Relaxed crystal structures

PbGa7O9F7 (P2), relaxed in r2SCAN+rVV10:
{"group": "P2", "cell": {"a": 6.733, "b": 6.592, "c": 5.952, "beta": 89.62}, "sites": [["Pb", "1a", 0, 0.0143, 0], ["Ga", "1c", 0.5, 0.543, 0], ["Ga", "1b", 0, 0.9567, 0.5], ["Ga", "1d", 0.5, 0.4596, 0.5], ["Ga", "2e", 0.9504, 0.5134, 0.2451], ["Ga", "2e", 0.4661, 0.0007, 0.2546], ["O", "1a", 0, 0.328, 0], ["O", "1a", 0, 0.6969, 0], ["O", "1c", 0.5, 0.8324, 0], ["O", "1b", 0, 0.675, 0.5], ["O", "1d", 0.5, 0.1749, 0.5], ["O", "2e", 0.6702, 0.5, 0.249], ["O", "2e", 0.1868, 0.0053, 0.2755], ["F", "1c", 0.5, 0.2031, 0], ["F", "1b", 0, 0.3015, 0.5], ["F", "1d", 0.5, 0.7939, 0.5], ["F", "2e", 0.303, 0.4995, 0.2507], ["F", "2e", 0.783, -0.0067, 0.2768]]}

PdGa15O17F15 (P2), relaxed in r2SCAN+rVV10:
{"group": "P2", "cell": {"a": 6.81, "b": 6.522, "c": 11.579, "beta": 89.84}, "sites": [["Pd", "1a", 0, 0.0094, 0], ["Ga", "1c", 0.5, 0.5395, 0], ["Ga", "1b", 0, 0.0461, 0.5], ["Ga", "1d", 0.5, 0.5396, 0.5], ["Ga", "2e", 0.0047, 0.9613, 0.2555], ["Ga", "2e", 0.5019, 0.4577, 0.2499], ["Ga", "2e", 0.9451, 0.5119, 0.1209], ["Ga", "2e", 0.4496, 0, 0.1254], ["Ga", "2e", 0.9437, 0.5011, 0.6258], ["Ga", "2e", 0.4429, -0.001, 0.6242], ["O", "1a", 0, 0.3195, 0], ["O", "1a", 0, 0.704, 0], ["O", "1c", 0.5, 0.8301, 0], ["O", "1b", 0, 0.3328, 0.5], ["O", "1d", 0.5, 0.8284, 0.5], ["O", "2e", -0.0016, 0.6751, 0.2521], ["O", "2e", 0.5061, 0.1687, 0.2501], ["O", "2e", 0.6711, 0.4989, 0.1248], ["O", "2e", 0.1781, 0.0078, 0.133], ["O", "2e", 0.6707, 0.4992, 0.6254], ["O", "2e", 0.1712, 0.0038, 0.6236], ["F", "1c", 0.5, 0.2051, 0], ["F", "1b", 0, 0.7099, 0.5], ["F", "1d", 0.5, 0.206, 0.5], ["F", "2e", -0.0012, 0.2974, 0.2506], ["F", "2e", 0.5043, 0.7935, 0.2502], ["F", "2e", 0.3055, 0.4975, 0.1264], ["F", "2e", 0.8071, 0.005, 0.1252], ["F", "2e", 0.3038, 0.4996, 0.6245], ["F", "2e", 0.7999, 0.0046, 0.623]]}

AgGa15O16F16 (P2), relaxed in r2SCAN+rVV10:
{"group": "P2", "cell": {"a": 6.624, "b": 6.63, "c": 11.69, "beta": 90.59}, "sites": [["Ag", "1a", 0, 0.0294, 0], ["Ga", "1c", 0.5, 0.5472, 0], ["Ga", "1b", 0, 0.048, 0.5], ["Ga", "1d", 0.5, 0.5473, 0.5], ["Ga", "2e", 0.9938, 0.9524, 0.2544], ["Ga", "2e", 0.4967, 0.4573, 0.2508], ["Ga", "2e", 0.9515, 0.4975, 0.1282], ["Ga", "2e", 0.4644, 0.0003, 0.1272], ["Ga", "2e", 0.9546, 0.5002, 0.6238], ["Ga", "2e", 0.4575, 0.0012, 0.6241], ["O", "1a", 0, 0.3348, 0], ["O", "1c", 0.5, 0.83, 0], ["O", "1b", 0, 0.3291, 0.5], ["O", "1d", 0.5, 0.8287, 0.5], ["O", "2e", 0.004, 0.6708, 0.2507], ["O", "2e", 0.4953, 0.1752, 0.2526], ["O", "2e", 0.6697, 0.5006, 0.1261], ["O", "2e", 0.1755, 0.0149, 0.1359], ["O", "2e", 0.673, 0.4981, 0.6239], ["O", "2e", 0.175, -0.0018, 0.6217], ["F", "1a", 0, 0.7047, 0], ["F", "1c", 0.5, 0.2023, 0], ["F", "1b", 0, 0.7026, 0.5], ["F", "1d", 0.5, 0.2042, 0.5], ["F", "2e", -0.0096, 0.2969, 0.2517], ["F", "2e", 0.4853, 0.7946, 0.2532], ["F", "2e", 0.2953, 0.5016, 0.1242], ["F", "2e", 0.7723, -0.0243, 0.1462], ["F", "2e", 0.2973, 0.5047, 0.6253], ["F", "2e", 0.7989, 0.0021, 0.6235]]}

AgGa15O16F16 (C2), no spin, relaxed in r2SCAN+rVV10:
{"group": "C2", "cell": {"a": 6.608, "b": 6.632, "c": 23.421, "beta": 90.62}, "sites": [["Ag", "2a", 0, 0.0272, 0], ["O", "2a", 0, 0.3342, 0], ["F", "2a", 0, 0.7015, 0], ["Ga", "4c", 0.4607, 0.9952, 0.0663], ["O", "4c", 0.1704, 0.0124, 0.0694], ["F", "4c", 0.7672, 0.9771, 0.074], ["Ga", "4c", 0.9857, 0.9548, 0.1294], ["O", "4c", -0.0075, 0.6729, 0.1285], ["F", "4c", 0.9732, 0.2938, 0.1289], ["Ga", "4c", 0.5332, 0.0009, 0.1909], ["O", "4c", 0.816, -0.005, 0.192], ["F", "4c", 0.1925, 0.0069, 0.1908], ["Ga", "4c", -0.0106, 0.0478, 0.2531], ["O", "4c", -0.0132, 0.3288, 0.2526], ["F", "4c", -0.0062, 0.7035, 0.2529], ["Ga", "4c", 0.4471, 0.0007, 0.3146], ["O", "4c", 0.1641, 0.0021, 0.3148], ["F", "4c", 0.7875, -0.0013, 0.3149], ["Ga", "4c", -0.0052, 0.9535, 0.3765], ["O", "4c", -0.0047, 0.6725, 0.3764], ["F", "4c", -0.0061, 0.2971, 0.3764], ["Ga", "4c", 0.5426, 0.0004, 0.4382], ["O", "4c", 0.8254, 0.0005, 0.4383], ["F", "4c", 0.2019, 0.0008, 0.4382], ["Ga", "2b", 0, 0.0476, 0.5], ["O", "2b", 0, 0.3287, 0.5], ["F", "2b", 0, 0.7041, 0.5]]}

AgGa15O16F16 (P2), relaxed in r2SCAN+rVV10:
{"group": "P2", "cell": {"a": 6.607, "b": 13.189, "c": 5.877, "beta": 90.79}, "sites": [["Ag", "1a", 0, 0.0026, 0], ["O", "1a", 0, 0.1601, 0], ["O", "1a", 0, 0.8487, 0], ["Ga", "1a", 0, 0.5174, 0], ["O", "1a", 0, 0.6573, 0], ["F", "1a", 0, 0.3505, 0], ["Ga", "1b", 0, 0.9957, 0.5], ["F", "1b", 0, 0.1466, 0.5], ["F", "1b", 0, 0.8438, 0.5], ["Ga", "1b", 0, 0.4725, 0.5], ["O", "1b", 0, 0.3316, 0.5], ["F", "1b", 0, 0.6634, 0.5], ["Ga", "1c", 0.5, 0.2713, 0], ["O", "1c", 0.5, 0.4143, 0], ["F", "1c", 0.5, 0.1027, 0], ["Ga", "1c", 0.5, 0.7747, 0], ["O", "1c", 0.5, 0.9155, 0], ["F", "1c", 0.5, 0.6021, 0], ["Ga", "1d", 0.5, 0.2306, 0.5], ["O", "1d", 0.5, 0.09, 0.5], ["F", "1d", 0.5, 0.3967, 0.5], ["Ga", "1d", 0.5, 0.7283, 0.5], ["O", "1d", 0.5, 0.5856, 0.5], ["F", "1d", 0.5, 0.8942, 0.5], ["Ga", "2e", 0.9547, 0.2474, 0.2459], ["O", "2e", 0.6725, 0.2507, 0.2502], ["F", "2e", 0.2951, 0.252, 0.2483], ["Ga", "2e", 0.9525, 0.7515, 0.2311], ["O", "2e", 0.6715, 0.7496, 0.2515], ["F", "2e", 0.2941, 0.751, 0.254], ["Ga", "2e", 0.4681, 0.0002, 0.2536], ["O", "2e", 0.1814, 0.0007, 0.265], ["F", "2e", 0.7725, -0.0094, 0.2958], ["Ga", "2e", 0.4554, 0.5, 0.2496], ["O", "2e", 0.171, 0.4981, 0.2547], ["F", "2e", 0.7962, 0.498, 0.2514]]}

GaOF (Pna21), no spin, relaxed in r2SCAN+rVV10:
{"group": "Pna2_1", "cell": {"a": 5.172, "b": 5.354, "c": 4.363}, "sites": [["Ga", "4a", 0.2901, 0.9034, 0], ["O", "4a", 0.3869, 0.1325, 0.309], ["F", "4a", 0.0702, 0.1362, 0.7833]]}

GaOF (I-42d), no spin, relaxed in r2SCAN+rVV10:
{"group": "I-42d", "cell": {"a": 6.687, "c": 5.74}, "sites": [["Ga", "8d", 0.301, 0.25, 0.125], ["O", "8d", 0.5796, 0.25, 0.125], ["F", "8d", 0.9518, 0.25, 0.125]]}

GaOF (P41212), no spin, relaxed in r2SCAN+rVV10:
{"group": "P4_12_12", "cell": {"a": 4.748, "c": 5.724}, "sites": [["Ga", "4a", 0.0522, 0.0522, 0], ["O", "4a", 0.3297, 0.3297, 0], ["F", "4a", 0.6998, 0.6998, 0]]}

AgGa11O12F12 (C2), relaxed in r2SCAN+rVV10:
{"group": "I2", "cell": {"a": 6.601, "b": 6.614, "c": 17.637, "beta": 91.06}, "sites": [["Ag", "2a", 0, 0.03, 0], ["O", "2a", 0, 0.3339, 0], ["F", "2a", 0, 0.7052, 0], ["Ga", "2b", 0.5, 0.4515, 0], ["O", "2b", 0.5, 0.1687, 0], ["F", "2b", 0.5, 0.7958, 0], ["Ga", "4c", 0.0464, 0.4961, 0.0856], ["O", "4c", 0.3289, 0.4985, 0.0821], ["F", "4c", 0.7052, 0.5011, 0.0831], ["Ga", "4c", 0.4638, 0.0003, 0.0847], ["O", "4c", 0.175, 0.0102, 0.0906], ["F", "4c", 0.7709, 0.9908, 0.0979], ["Ga", "4c", 0.9953, 0.953, 0.1699], ["O", "4c", 0.0024, 0.6704, 0.1669], ["F", "4c", 0.9963, 0.295, 0.1668], ["Ga", "4c", 0.4994, 0.5454, 0.1659], ["O", "4c", 0.4823, 0.8264, 0.1691], ["F", "4c", 0.4956, 0.2059, 0.1684], ["Ga", "4c", 0.5427, 0.9993, 0.2502], ["O", "4c", 0.8255, 0.9988, 0.2521], ["F", "4c", 0.2021, -0.0014, 0.2521]]}

AgGa11O12F12 (C2), relaxed in r2SCAN:
{"group": "I2", "cell": {"a": 6.659, "b": 6.703, "c": 17.545, "beta": 91.01}, "sites": [["Ag", "2a", 0, 0.031, 0], ["O", "2a", 0, 0.3349, 0], ["F", "2a", 0, 0.7037, 0], ["Ga", "2b", 0.5, 0.4476, 0], ["O", "2b", 0.5, 0.1686, 0], ["F", "2b", 0.5, 0.801, 0], ["Ga", "4c", 0.0497, 0.4963, 0.0853], ["O", "4c", 0.33, 0.4987, 0.0822], ["F", "4c", 0.7018, 0.5021, 0.083], ["Ga", "4c", 0.4628, 0.0008, 0.0848], ["O", "4c", 0.1746, 0.0103, 0.091], ["F", "4c", 0.773, 0.9883, 0.0977], ["Ga", "4c", 0.9953, 0.9484, 0.17], ["O", "4c", 0.0027, 0.6695, 0.1668], ["F", "4c", 0.9962, 0.2991, 0.1665], ["Ga", "4c", 0.4995, 0.5504, 0.1658], ["O", "4c", 0.483, 0.8275, 0.1692], ["F", "4c", 0.497, 0.2014, 0.1684], ["Ga", "4c", 0.5456, 0.9991, 0.2505], ["O", "4c", 0.8265, 0.9986, 0.2524], ["F", "4c", 0.199, -0.0018, 0.2523]]}

AgGa11O12F12 (C2), relaxed in r2SCAN+rVV10:
{"group": "I2", "cell": {"a": 6.582, "b": 6.5, "c": 17.877, "beta": 90.99}, "sites": [["Ag", "2a", 0, 0.0208, 0], ["O", "2a", 0, 0.3295, 0], ["O", "2a", 0, 0.7133, 0], ["Ga", "2b", 0.5, 0.4929, 0], ["F", "2b", 0.5, 0.1812, 0], ["F", "2b", 0.5, 0.815, 0], ["Ga", "4c", 0.0444, 0.5214, 0.0788], ["O", "4c", 0.3313, 0.5012, 0.0815], ["F", "4c", 0.7016, 0.5009, 0.083], ["Ga", "4c", 0.4593, 0.9936, 0.0922], ["O", "4c", 0.1781, 0.0107, 0.0903], ["F", "4c", 0.7546, 1.0103, 0.0979], ["Ga", "4c", 0.9916, 0.9642, 0.1687], ["O", "4c", 0.0013, 0.6754, 0.166], ["F", "4c", 0.9972, 0.2917, 0.1649], ["Ga", "4c", 0.497, 0.533, 0.1675], ["O", "4c", 0.4853, 0.8191, 0.1734], ["F", "4c", 0.4869, 0.2085, 0.1697], ["Ga", "4c", 0.5408, 0.9927, 0.255], ["O", "4c", 0.8236, 0.9964, 0.2517], ["F", "4c", 0.2038, 0.9977, 0.2516]]}
